Relaxed structures from a DFT study of interstitial H in amorphous In-Ga-Zn oxide (In:Ga:Zn = 2:3:1)

They can include metastable forms and reference structures, such as a clean host or a free molecule. Learned potentials proposed many of the starting structures, and made any amorphous part.

A periodic cell (Ga36HIn24O102Zn12, charge +1), relaxed in HSE06:
175
Lattice="12.9451 0 0 0 12.9451 0 0 0 12.9451" pbc="T T T"
Ga 3.475 9.22 0.021
In 12.938 3.434 0.196
In 2.837 5.708 0.245
O 11.926 5.263 0.344
O 10.249 9.219 0.271
O 0.233 1.281 0.351
O 5.721 0.149 0.532
In 7.794 0.286 0.55
O 0.709 11.577 0.541
O 7.098 3.373 0.574
Ga 12.75 6.871 0.596
O 6.5 6.435 0.941
O 9.332 1.753 0.954
Zn 5.314 3.463 1.019
O 1.738 4.059 1.052
O 0.03 9.247 1.39
O 1.462 6.916 1.477
O 6.888 9.375 1.451
In 1.79 0.598 1.551
O 4.041 2.243 1.738
O 4.187 4.914 1.66
In 8.028 7.66 1.701
In 11.192 1.086 1.753
O 8.923 4.906 1.865
Ga 10.958 8.902 1.945
O 3.136 9.422 1.872
Ga 8.273 2.95 1.983
O 11.832 3.03 2.044
O 11.621 7.155 2.075
O 8.346 11.958 2.112
Ga 12.87 11.116 2.21
In 10.97 5.095 2.293
Ga 2.869 3.551 2.428
In 5.1 0.594 2.5
O 7.122 1.397 2.534
Ga 1.494 8.649 2.483
O 11.116 10.685 2.49
Ga 7.12 10.695 2.687
Zn 5.511 5.922 2.77
O 3.134 12.551 2.81
O 12.813 12.927 2.766
O 9.448 8.433 2.944
Ga 3.723 10.76 3.029
O 5.464 11.427 3.068
H 7.593 0.86 3.185
O 1.824 2.059 3.2
Zn 0.954 5.911 3.29
O 1.127 10.357 3.369
O 6.423 4.226 3.5
O 7.309 6.716 3.636
O 10.448 0.698 3.717
Zn 0.089 3.008 3.653
O 8.891 3.256 3.716
In 9.76 11.656 3.723
O 2.35 4.684 3.837
Ga 8.207 5.054 3.765
O 12.361 4.857 3.88
O 1.163 7.69 4.022
O 8.176 10.441 4.212
O 4.898 1.587 4.428
O 4.612 6.555 4.425
O 9.822 5.883 4.477
Ga 12.391 0.099 4.64
Ga 9.679 7.74 4.615
In 2.795 0.874 4.769
Ga 5.621 3.296 4.824
O 3.326 10.233 4.781
Ga 1.547 10.716 5.116
O 12.583 1.842 5.173
In 9.403 1.861 5.154
Ga 3.355 5.463 5.156
O 11.218 8.636 5.178
O 11.284 11.694 5.259
O 1.171 12.49 5.299
O 7.943 0.37 5.386
Ga 0.052 8.033 5.424
O 5.922 9.206 5.44
In 6.195 7.156 5.591
In 11.351 5.028 5.84
Ga 7.583 9.935 5.848
O 4.321 4.065 5.872
O 8.389 8.074 5.965
Ga 4.72 10.614 5.978
O 4.071 12.523 5.995
In 5.923 0.706 6.205
O 6.755 2.762 6.198
O 10.163 3.37 6.288
O 0.629 9.625 6.286
O 12.703 6.568 6.403
O 6.445 11.441 6.424
O 2.354 1.92 6.609
O 2.506 6.231 6.601
Ga 0.537 2.317 6.726
O 7.363 5.543 6.659
In 11.409 10.196 6.653
O 0.142 4.08 6.784
O 9.012 10.677 7.017
Ga 8.401 12.501 7.022
O 9.825 0.723 7.274
Ga 8.577 6.744 7.367
Ga 1.005 5.54 7.539
O 10.254 6.086 7.499
Zn 3.623 3.339 7.613
Ga 6.763 4.008 7.572
Zn 3.142 0.343 7.671
O 5.486 7.362 7.696
O 4.334 10.253 7.787
O 4.822 1.448 7.898
Zn 3.683 6.918 7.908
O 12.862 1.42 8.188
In 9.957 2.695 8.194
O 11.066 8.791 8.288
Zn 5.826 11.363 8.356
O 7.189 12.93 8.391
O 11.874 11.363 8.467
O 2.171 11.914 8.542
O 5.229 4.354 8.567
O 2.265 4.494 8.675
Ga 11.372 6.889 8.717
In 2.466 9.91 8.656
O 8.01 3.231 8.768
O 8.16 7.764 8.814
Zn 0.457 12.591 8.781
Zn 10.567 12.761 8.871
O 0.201 6.468 8.989
In 9.032 9.649 8.973
O 11.28 3.986 9.207
O 3.042 8.018 9.34
In 6.191 8.301 9.342
O 7.005 10.256 9.418
O 0.658 9.35 9.546
Ga 4.961 1.375 9.732
Ga 11.896 9.926 9.721
O 10.517 1.427 9.889
O 3.173 1.67 9.852
In 12.43 2.374 9.988
O 9.484 11.554 9.964
Ga 5.247 4.415 10.403
In 7.553 12.298 10.361
Ga 2.156 4.438 10.486
O 10.68 6.429 10.495
In 1.282 7.594 10.486
Ga 7.763 2.75 10.555
O 10.285 9.221 10.647
O 5.365 12.695 10.563
O 0.471 0.41 10.711
O 5.924 2.68 10.667
Ga 10.601 4.608 10.813
Ga 2.072 1.3 11.205
O 1.17 2.998 11.178
O 8.878 4.039 11.291
O 6.332 5.611 11.269
O 8.147 1.141 11.403
O 3.748 4.495 11.416
O 6.268 8.452 11.392
O 1.493 5.841 11.54
O 12.191 10.85 11.451
O 11.381 3.128 11.764
Zn 10.072 1.606 11.867
Ga 10.405 7.783 11.864
O 1.942 9.171 11.99
O 12.433 7.956 12.053
In 10 10.919 12.056
Ga 4.541 12.429 12.25
Ga 5.694 7.005 12.32
O 7.906 11.408 12.258
Ga 12.682 12.622 12.257
Ga 0.309 9.744 12.55
O 4.604 10.599 12.527
O 2.916 0.365 12.55
Zn 6.537 10.001 12.572
In 7.948 5.169 12.784
O 9.035 6.944 12.83
O 3.989 7.445 12.768
O 10.871 12.83 12.761

A periodic cell (Ga36HIn24O102Zn12, charge +1), relaxed in r2SCAN:
175
Lattice="12.9451 0 0 0 12.9451 0 0 0 12.9451" pbc="T T T"
Ga 3.493 9.228 0.015
In 0.013 3.392 0.182
In 2.876 5.718 0.26
O 10.254 9.207 0.264
O 0.263 1.252 0.378
Ga 12.758 6.731 0.372
O 5.719 0.184 0.537
O 0.712 11.542 0.55
In 7.798 0.3 0.571
O 7.071 3.329 0.594
O 6.469 6.44 0.949
O 9.321 1.761 1.007
Zn 5.274 3.384 0.974
O 1.688 4.107 1.095
O 1.414 6.888 1.407
O 12.943 9.222 1.406
O 6.895 9.369 1.422
In 1.834 0.591 1.563
O 3.969 2.19 1.704
O 4.19 4.853 1.67
In 8.031 7.65 1.717
In 11.203 1.11 1.752
O 8.877 4.911 1.884
O 11.629 6.995 1.868
Ga 11.022 8.841 1.9
O 3.129 9.404 1.872
Ga 8.24 2.946 2.037
O 11.84 3.097 2.036
O 8.361 11.944 2.105
Ga 12.859 11.114 2.23
Ga 2.853 3.539 2.441
In 10.907 5.068 2.378
In 5.102 0.58 2.523
Ga 1.477 8.627 2.455
O 11.108 10.655 2.48
O 7.112 1.395 2.606
Zn 5.52 5.908 2.74
Ga 7.135 10.679 2.673
O 3.143 12.528 2.848
O 12.827 12.93 2.774
O 9.542 8.352 2.917
Ga 3.735 10.73 3.038
O 5.478 11.405 3.078
O 1.811 2.058 3.229
Zn 0.93 5.892 3.195
H 7.556 0.9 3.317
O 1.117 10.334 3.389
O 6.437 4.217 3.502
O 10.487 0.712 3.739
Zn 0.111 3.032 3.676
O 7.303 6.725 3.659
In 9.771 11.658 3.719
O 8.937 3.277 3.755
O 2.31 4.677 3.835
Ga 8.191 5.061 3.825
O 12.37 4.862 3.915
O 1.165 7.651 3.987
O 8.209 10.38 4.183
O 4.878 1.609 4.444
O 4.579 6.56 4.354
O 9.853 5.886 4.459
Ga 12.382 0.118 4.644
Ga 9.722 7.754 4.627
In 2.801 0.873 4.807
Ga 5.614 3.318 4.84
O 3.343 10.232 4.802
Ga 3.316 5.499 5.129
Ga 1.563 10.732 5.125
In 9.447 1.866 5.215
O 12.57 1.869 5.194
O 11.283 8.645 5.156
O 7.942 0.369 5.332
O 11.307 11.683 5.262
O 1.168 12.505 5.316
Ga 0.116 8.032 5.43
O 5.94 9.191 5.429
In 6.135 7.133 5.595
Ga 7.612 9.912 5.837
O 4.323 4.122 5.874
In 11.357 5.052 5.872
O 8.443 8.09 5.962
Ga 4.757 10.603 5.987
O 4.097 12.52 6.051
In 5.945 0.725 6.223
O 6.766 2.786 6.209
O 10.156 3.426 6.344
O 0.725 9.602 6.339
O 12.7 6.589 6.418
O 6.482 11.425 6.415
O 2.361 1.953 6.642
O 7.385 5.546 6.615
O 2.48 6.261 6.575
In 11.399 10.179 6.666
Ga 0.533 2.321 6.751
O 0.13 4.084 6.883
O 9.04 10.692 7
Ga 8.409 12.512 6.989
O 9.805 0.784 7.228
Ga 8.56 6.772 7.378
Ga 0.996 5.59 7.542
O 10.231 6.08 7.535
Zn 3.649 3.343 7.594
Ga 6.77 4.046 7.581
Zn 3.145 0.378 7.732
O 5.404 7.271 7.655
O 4.413 10.181 7.815
O 4.826 1.531 7.891
Zn 3.69 6.566 8.055
O 12.872 1.383 8.197
O 7.17 0.046 8.343
In 9.976 2.838 8.279
O 11.051 8.777 8.304
Zn 5.805 11.444 8.35
O 2.179 11.854 8.44
In 2.426 9.81 8.458
O 11.871 11.368 8.457
O 5.215 4.412 8.567
O 2.394 4.668 8.701
O 8.002 3.324 8.821
Ga 11.341 6.86 8.789
O 8.032 7.829 8.759
Zn 0.486 12.545 8.775
Zn 10.575 12.791 8.797
O 0.194 6.473 9.017
In 8.988 9.666 8.976
In 6.012 8.426 9.224
O 3.067 7.958 9.295
O 11.342 4.061 9.396
O 6.971 10.329 9.419
O 0.667 9.373 9.514
Ga 4.981 1.412 9.726
Ga 11.888 9.921 9.715
O 10.466 1.439 9.835
O 3.163 1.612 9.798
O 9.485 11.602 9.929
In 12.421 2.336 10.003
In 7.56 12.339 10.34
Ga 5.249 4.439 10.412
Ga 2.146 4.483 10.506
O 10.615 6.468 10.515
In 1.31 7.632 10.477
O 5.374 12.722 10.547
Ga 7.797 2.818 10.614
O 10.239 9.258 10.646
O 0.486 0.386 10.708
O 5.934 2.708 10.683
Ga 10.784 4.66 11.114
Ga 2.085 1.286 11.189
O 1.207 3.003 11.164
O 6.356 5.598 11.284
O 6.226 8.485 11.317
O 8.134 1.166 11.421
O 8.981 4.022 11.4
O 3.746 4.503 11.439
O 12.191 10.848 11.442
O 1.47 5.87 11.588
Zn 10.05 1.537 11.849
O 11.419 2.894 11.829
Ga 10.343 7.805 11.848
O 12.441 7.993 11.982
O 1.949 9.171 12.004
In 9.993 10.931 12.056
Ga 4.561 12.435 12.243
Ga 5.729 7.037 12.288
O 7.898 11.425 12.251
Ga 12.694 12.605 12.265
O 2.927 0.353 12.534
Zn 6.558 9.992 12.529
O 4.628 10.612 12.55
Ga 0.303 9.735 12.555
In 7.933 5.151 12.81
O 11.805 5.203 12.832
O 8.975 6.965 12.821
O 4.012 7.453 12.76
O 10.876 12.819 12.775

A periodic cell (Ga36HIn24O102Zn12, charge +1), relaxed in HSE06:
175
Lattice="12.9451 0 0 0 12.9451 0 0 0 12.9451" pbc="T T T"
Ga 3.485 9.226 0.003
In 0.003 3.385 0.189
In 2.857 5.716 0.241
O 10.254 9.211 0.241
O 0.24 1.25 0.404
Ga 12.753 6.733 0.358
O 0.698 11.545 0.547
O 5.724 0.164 0.553
In 7.795 0.284 0.57
O 7.085 3.355 0.607
O 9.315 1.732 1.009
Zn 5.292 3.425 1.007
O 6.482 6.425 0.97
O 1.674 4.115 1.099
O 1.405 6.89 1.384
O 12.93 9.22 1.381
O 6.896 9.368 1.446
In 1.802 0.571 1.57
O 3.999 2.221 1.727
O 4.175 4.886 1.66
In 8.024 7.653 1.712
In 11.191 1.113 1.76
O 11.614 6.991 1.84
O 8.902 4.893 1.884
Ga 11.007 8.83 1.878
O 3.122 9.403 1.854
Ga 8.252 2.929 2.027
O 11.819 3.095 2.03
O 8.346 11.943 2.111
Ga 12.84 11.105 2.212
Ga 2.851 3.546 2.43
In 10.915 5.076 2.374
Ga 1.465 8.629 2.426
In 5.093 0.589 2.521
O 11.101 10.631 2.483
O 7.102 1.395 2.595
Ga 7.119 10.687 2.685
Zn 5.507 5.908 2.77
O 3.138 12.536 2.824
O 12.794 12.916 2.772
O 9.536 8.333 2.904
Ga 3.718 10.737 3.015
O 5.459 11.408 3.065
O 1.81 2.056 3.211
Zn 0.952 5.889 3.199
H 7.544 0.906 3.305
O 1.126 10.343 3.341
O 6.422 4.227 3.527
O 10.461 0.705 3.738
Zn 0.097 3.019 3.669
O 7.321 6.72 3.658
In 9.77 11.649 3.701
O 8.905 3.257 3.754
O 2.34 4.688 3.834
Ga 8.193 5.047 3.799
O 12.371 4.86 3.891
O 1.131 7.665 3.955
O 8.207 10.386 4.182
O 4.88 1.601 4.442
O 4.611 6.548 4.42
O 9.846 5.87 4.459
Ga 12.375 0.102 4.643
Ga 9.689 7.736 4.617
In 2.787 0.878 4.79
O 3.326 10.231 4.771
Ga 5.611 3.304 4.853
Ga 1.544 10.715 5.085
O 12.581 1.848 5.186
In 9.432 1.863 5.213
Ga 3.341 5.47 5.155
O 11.236 8.616 5.17
O 11.283 11.68 5.254
O 1.164 12.487 5.291
O 7.921 0.387 5.359
Ga 0.075 8.02 5.399
O 5.928 9.198 5.429
In 6.193 7.152 5.595
Ga 7.589 9.935 5.829
O 4.303 4.076 5.883
In 11.371 5.044 5.856
O 8.409 8.074 5.962
Ga 4.724 10.616 5.96
O 4.068 12.53 6.007
In 5.92 0.717 6.222
O 6.747 2.776 6.227
O 10.177 3.407 6.335
O 0.641 9.614 6.256
O 12.736 6.559 6.379
O 6.444 11.438 6.39
O 2.348 1.926 6.626
O 2.507 6.242 6.605
In 11.431 10.177 6.644
Ga 0.532 2.317 6.748
O 7.376 5.55 6.66
O 0.13 4.078 6.836
O 9.005 10.694 6.995
Ga 8.403 12.521 6.995
O 9.799 0.783 7.23
Ga 8.59 6.753 7.372
O 10.267 6.087 7.511
Zn 3.625 3.354 7.632
Ga 6.774 4.027 7.598
Ga 1.004 5.554 7.552
Zn 3.154 0.358 7.687
O 5.492 7.363 7.698
O 4.343 10.255 7.77
O 4.821 1.47 7.913
Zn 3.69 6.915 7.915
O 12.87 1.412 8.21
In 9.999 2.834 8.27
O 11.066 8.798 8.292
Zn 5.842 11.358 8.328
O 11.875 11.377 8.447
O 7.174 12.934 8.36
O 5.229 4.372 8.582
O 2.198 11.94 8.585
O 2.275 4.527 8.694
In 2.489 9.931 8.656
O 8.031 3.308 8.816
Ga 11.343 6.873 8.783
O 8.164 7.79 8.801
Zn 0.465 12.58 8.798
Zn 10.566 12.795 8.796
In 9.03 9.684 8.95
O 0.195 6.497 8.988
O 3.061 8.034 9.341
In 6.198 8.31 9.341
O 11.343 4.053 9.401
O 7.001 10.27 9.419
O 0.671 9.385 9.515
Ga 4.989 1.404 9.747
Ga 11.897 9.938 9.706
O 10.486 1.446 9.827
O 3.205 1.718 9.884
O 9.482 11.601 9.929
In 12.428 2.349 10.019
In 7.556 12.329 10.346
Ga 5.252 4.424 10.418
Ga 2.148 4.449 10.502
O 10.628 6.471 10.51
In 1.289 7.625 10.46
Ga 7.818 2.812 10.608
O 10.255 9.265 10.631
O 5.382 12.724 10.578
O 0.488 0.409 10.734
O 5.964 2.707 10.68
Ga 10.786 4.658 11.111
Ga 2.093 1.298 11.21
O 1.191 3 11.206
O 6.345 5.605 11.29
O 8.145 1.158 11.415
O 8.978 4.037 11.393
O 3.746 4.516 11.43
O 6.278 8.453 11.391
O 12.194 10.855 11.435
O 1.489 5.873 11.553
Zn 10.06 1.519 11.84
O 11.412 2.895 11.834
Ga 10.336 7.808 11.832
O 12.446 7.991 11.969
O 1.948 9.187 11.982
In 9.999 10.93 12.038
O 7.909 11.423 12.247
Ga 5.717 7.01 12.332
Ga 4.557 12.436 12.259
Ga 12.688 12.612 12.271
Ga 0.299 9.732 12.537
O 4.623 10.605 12.533
O 2.921 0.349 12.556
Zn 6.558 10.004 12.563
In 7.946 5.155 12.81
O 11.824 5.199 12.811
O 8.978 6.965 12.825
O 4.005 7.451 12.766
O 10.872 12.805 12.775

A periodic cell (Ga36HIn24O102Zn12, charge +1), relaxed in r2SCAN:
175
Lattice="12.9451 0 0 0 12.9451 0 0 0 12.9451" pbc="T T T"
O 9.041 7.033 0.003
Ga 3.435 9.197 0.042
In 0.058 3.396 0.199
In 2.94 5.691 0.273
O 10.257 9.302 0.271
O 0.29 1.245 0.41
Ga 12.748 6.723 0.405
O 5.673 12.931 0.525
In 7.735 0.416 0.594
O 0.643 11.49 0.554
Zn 5.359 3.251 0.698
O 6.524 6.364 0.935
O 9.332 1.786 1.12
O 1.7 4.158 1.136
O 1.417 6.901 1.403
O 12.867 9.187 1.431
In 1.968 0.704 1.487
O 3.868 2.108 1.518
O 4.311 4.73 1.638
O 6.884 9.42 1.572
In 11.246 1.166 1.754
O 6.753 2.115 1.772
O 8.9 4.653 1.754
In 7.96 7.668 1.811
O 11.567 6.933 1.854
Ga 10.985 8.877 1.916
O 3.046 9.454 1.875
O 11.87 3.166 2.059
Ga 12.791 11.164 2.245
Ga 8.342 2.931 2.271
O 8.136 12.196 2.279
In 5.177 0.657 2.447
Ga 2.936 3.533 2.4
In 10.815 5.069 2.53
Ga 1.423 8.647 2.48
O 11.025 10.716 2.496
O 12.803 0.024 2.779
Zn 5.579 5.77 2.767
Ga 7.084 10.757 2.789
O 3.127 12.559 2.812
O 9.551 8.316 2.937
Ga 3.718 10.783 2.998
Zn 0.962 5.867 3.147
O 1.851 2.101 3.225
O 5.435 11.48 3.163
O 0.961 10.302 3.432
Zn 0.167 3.07 3.675
O 6.499 4.243 3.71
O 7.346 6.695 3.733
In 9.698 11.807 3.722
O 10.485 0.817 3.764
O 2.357 4.689 3.796
O 8.953 3.336 3.975
O 12.39 4.897 3.974
O 1.151 7.619 3.995
O 8.268 10.383 4.197
O 4.594 6.51 4.349
O 4.96 1.58 4.361
Ga 8.096 5.035 4.432
O 9.868 5.886 4.53
Ga 12.37 0.18 4.629
In 2.804 0.869 4.739
Ga 9.725 7.774 4.656
O 3.281 10.198 4.718
Ga 5.609 3.253 4.914
Ga 3.338 5.448 5.141
Ga 1.547 10.769 5.106
O 12.566 1.928 5.194
O 11.281 8.666 5.181
O 5.944 9.252 5.249
O 11.25 11.79 5.274
O 1.142 12.532 5.289
O 7.983 0.297 5.419
In 9.462 1.824 5.353
Ga 0.119 8.082 5.403
In 6.126 7.226 5.527
Ga 7.598 9.946 5.83
O 4.274 4.029 5.874
In 11.419 4.967 5.901
Ga 4.711 10.608 5.874
O 4.071 12.491 5.904
O 8.434 8.093 6.01
In 5.944 0.616 6.166
O 6.781 2.718 6.273
O 0.737 9.623 6.342
O 7.532 5.404 6.421
O 6.443 11.381 6.428
O 10.174 3.401 6.476
O 12.723 6.692 6.532
O 2.354 1.913 6.583
O 2.584 6.212 6.644
In 11.38 10.288 6.63
Ga 0.554 2.324 6.751
O 0.224 4.123 6.829
O 9.033 10.672 7.028
Ga 8.391 12.486 7.1
Ga 8.615 6.687 7.317
O 9.743 0.797 7.355
O 10.326 6.076 7.461
Zn 3.083 0.28 7.62
Zn 3.663 3.264 7.618
Ga 6.754 3.983 7.635
Ga 1.161 5.496 7.647
O 5.685 7.285 7.627
O 4.279 10.169 7.631
O 4.778 1.424 7.754
Zn 3.925 6.663 7.991
O 12.872 1.403 8.193
Ga 11.713 7.078 8.156
O 11.089 8.841 8.192
In 2.35 9.732 8.31
O 2.078 11.775 8.298
In 9.902 2.864 8.432
Zn 5.804 11.116 8.355
O 7.095 12.839 8.411
O 5.186 4.468 8.521
O 11.836 11.382 8.48
O 2.352 4.437 8.742
Zn 0.468 12.559 8.753
O 8.343 7.524 8.914
Zn 10.553 12.784 8.879
O 7.973 3.484 8.969
O 0.239 6.415 9.034
In 8.999 9.591 8.957
O 3.024 7.907 9.185
O 6.981 10.005 9.34
O 11.393 4.036 9.434
In 6.343 7.944 9.524
O 0.633 9.29 9.466
Ga 4.927 1.208 9.572
O 3.096 1.385 9.648
Ga 11.904 9.93 9.723
O 10.472 1.421 9.905
O 9.406 11.575 9.94
In 12.444 2.302 10.029
H 9.634 6.525 10.064
O 5.81 2.572 10.347
In 7.515 12.369 10.403
Ga 5.276 4.412 10.456
In 1.353 7.607 10.471
O 5.337 12.578 10.518
Ga 2.208 4.408 10.556
O 10.455 6.456 10.591
O 10.274 9.242 10.609
O 0.453 0.35 10.701
O 5.915 6.148 10.718
Ga 7.596 2.943 10.851
Ga 2.092 1.206 11.108
Ga 10.876 4.61 11.146
O 1.259 2.929 11.195
O 9.098 4.016 11.426
O 12.181 10.846 11.426
O 8.071 1.234 11.498
O 3.781 4.356 11.522
O 1.585 5.859 11.563
O 6.544 8.515 11.581
Zn 10.01 1.586 11.87
O 11.475 2.833 11.879
Ga 10.381 7.881 11.929
O 12.385 7.968 12.002
O 1.891 9.115 12.025
In 9.985 10.986 12.021
O 6.577 3.915 12.247
Ga 4.514 12.323 12.201
Ga 5.756 7.075 12.34
O 7.913 11.491 12.314
Ga 12.686 12.613 12.287
O 2.893 0.246 12.449
O 4.604 10.515 12.535
Ga 0.253 9.728 12.581
O 11.927 5.207 12.673
Zn 6.583 10.071 12.688
In 8.125 5.2 12.836
O 10.871 12.85 12.777
O 4.042 7.455 12.854

A periodic cell (Ga36HIn24O102Zn12, charge +1), relaxed in HSE06:
175
Lattice="12.9451 0 0 0 12.9451 0 0 0 12.9451" pbc="T T T"
O 9.039 7.034 0.024
Ga 3.433 9.191 0.028
In 0.058 3.382 0.205
In 2.93 5.689 0.25
O 10.258 9.307 0.258
O 0.318 1.239 0.428
Ga 12.742 6.721 0.402
O 0.625 11.471 0.544
O 5.679 12.931 0.545
In 7.736 0.41 0.611
Zn 5.377 3.262 0.714
O 6.532 6.37 0.941
O 9.333 1.763 1.145
O 1.713 4.144 1.106
O 1.41 6.889 1.389
O 12.859 9.17 1.42
In 2.02 0.754 1.472
O 3.878 2.118 1.532
O 4.304 4.743 1.624
O 6.896 9.428 1.575
In 11.236 1.166 1.777
O 6.761 2.104 1.79
O 8.921 4.628 1.765
O 11.556 6.918 1.843
In 7.951 7.677 1.813
Ga 10.979 8.869 1.903
O 3.051 9.453 1.862
O 11.865 3.159 2.057
Ga 12.789 11.169 2.234
Ga 8.351 2.913 2.285
O 8.152 12.185 2.278
Ga 2.937 3.554 2.391
In 5.178 0.663 2.455
In 10.818 5.069 2.535
Ga 1.423 8.652 2.453
O 11.034 10.695 2.501
O 12.755 0.018 2.783
Zn 5.568 5.778 2.772
Ga 7.082 10.767 2.788
O 3.127 12.572 2.798
O 9.548 8.309 2.928
Ga 3.708 10.793 2.987
O 5.429 11.483 3.146
O 1.865 2.112 3.223
Zn 0.959 5.88 3.158
O 0.984 10.317 3.393
Zn 0.163 3.057 3.673
O 6.481 4.258 3.723
O 7.357 6.697 3.739
In 9.713 11.787 3.707
O 10.458 0.809 3.787
O 2.371 4.715 3.78
O 8.916 3.319 3.998
O 12.383 4.888 3.967
O 1.129 7.643 3.971
O 8.259 10.401 4.202
O 4.959 1.58 4.36
Ga 8.087 5.029 4.435
O 4.61 6.518 4.374
O 9.866 5.873 4.522
Ga 12.36 0.173 4.634
Ga 9.711 7.761 4.645
In 2.792 0.87 4.735
O 3.28 10.215 4.709
Ga 5.604 3.253 4.919
Ga 3.349 5.449 5.141
Ga 1.538 10.766 5.08
O 12.582 1.915 5.194
O 11.254 8.662 5.181
O 5.941 9.257 5.279
O 11.241 11.781 5.272
O 1.14 12.526 5.263
In 9.436 1.814 5.368
Ga 0.095 8.096 5.376
O 7.949 0.314 5.452
In 6.149 7.236 5.526
Ga 7.591 9.96 5.832
O 4.253 4.015 5.86
In 11.419 4.952 5.894
Ga 4.698 10.618 5.881
O 4.057 12.502 5.894
O 8.425 8.082 6.001
In 5.922 0.617 6.157
O 6.765 2.715 6.274
O 0.69 9.644 6.3
O 7.55 5.391 6.429
O 6.426 11.392 6.43
O 10.199 3.371 6.482
O 12.724 6.694 6.49
O 2.352 1.907 6.575
O 2.576 6.22 6.631
In 11.384 10.288 6.623
Ga 0.559 2.328 6.752
O 0.226 4.127 6.811
O 9.011 10.668 7.036
Ga 8.363 12.48 7.111
Ga 8.636 6.676 7.302
O 9.716 0.786 7.367
O 10.348 6.079 7.436
Zn 3.088 0.298 7.623
Zn 3.681 3.274 7.622
Ga 6.783 3.958 7.645
Ga 1.167 5.483 7.641
O 5.687 7.293 7.622
O 4.252 10.195 7.633
O 4.798 1.395 7.772
Zn 3.873 6.877 7.903
Ga 11.734 7.101 8.096
O 12.881 1.427 8.205
O 11.088 8.849 8.176
O 2.066 11.815 8.33
In 9.918 2.85 8.437
In 2.35 9.807 8.385
Zn 5.822 11.084 8.361
O 7.096 12.793 8.448
O 5.223 4.405 8.524
O 11.823 11.383 8.477
O 2.329 4.411 8.731
Zn 0.438 12.575 8.766
O 8.373 7.496 8.903
Zn 10.525 12.773 8.885
O 7.998 3.456 8.98
O 0.246 6.442 8.993
In 8.994 9.581 8.953
O 2.995 7.98 9.197
O 6.979 9.927 9.304
O 11.389 4.021 9.451
In 6.387 7.888 9.529
O 0.616 9.305 9.475
Ga 4.947 1.212 9.591
O 3.122 1.392 9.666
Ga 11.885 9.936 9.722
O 10.489 1.416 9.906
In 12.448 2.303 10.041
O 9.391 11.562 9.954
H 9.649 6.523 10.059
O 5.829 2.568 10.384
Ga 5.274 4.403 10.434
In 7.529 12.402 10.431
Ga 2.21 4.402 10.542
In 1.329 7.614 10.46
O 5.358 12.59 10.547
O 10.437 6.441 10.625
O 10.269 9.235 10.597
O 0.458 0.354 10.718
O 5.923 6.131 10.721
Ga 7.61 2.952 10.877
Ga 2.098 1.207 11.106
O 1.261 2.926 11.188
Ga 10.879 4.603 11.156
O 12.165 10.846 11.425
O 8.086 1.239 11.524
O 9.107 4.017 11.451
O 3.784 4.363 11.499
O 1.606 5.872 11.526
O 6.543 8.493 11.58
Zn 10.027 1.574 11.874
O 11.487 2.824 11.886
Ga 10.371 7.881 11.927
O 12.375 7.962 12.002
O 1.882 9.112 12.022
In 9.988 10.987 12.017
Ga 4.527 12.324 12.215
O 6.605 3.92 12.274
Ga 5.754 7.06 12.341
O 7.92 11.493 12.315
Ga 12.691 12.618 12.302
O 2.91 0.258 12.449
O 4.6 10.514 12.528
Ga 0.241 9.724 12.573
O 11.958 5.193 12.662
Zn 6.584 10.055 12.68
O 4.042 7.448 12.85
O 10.879 12.846 12.788
In 8.143 5.199 12.862
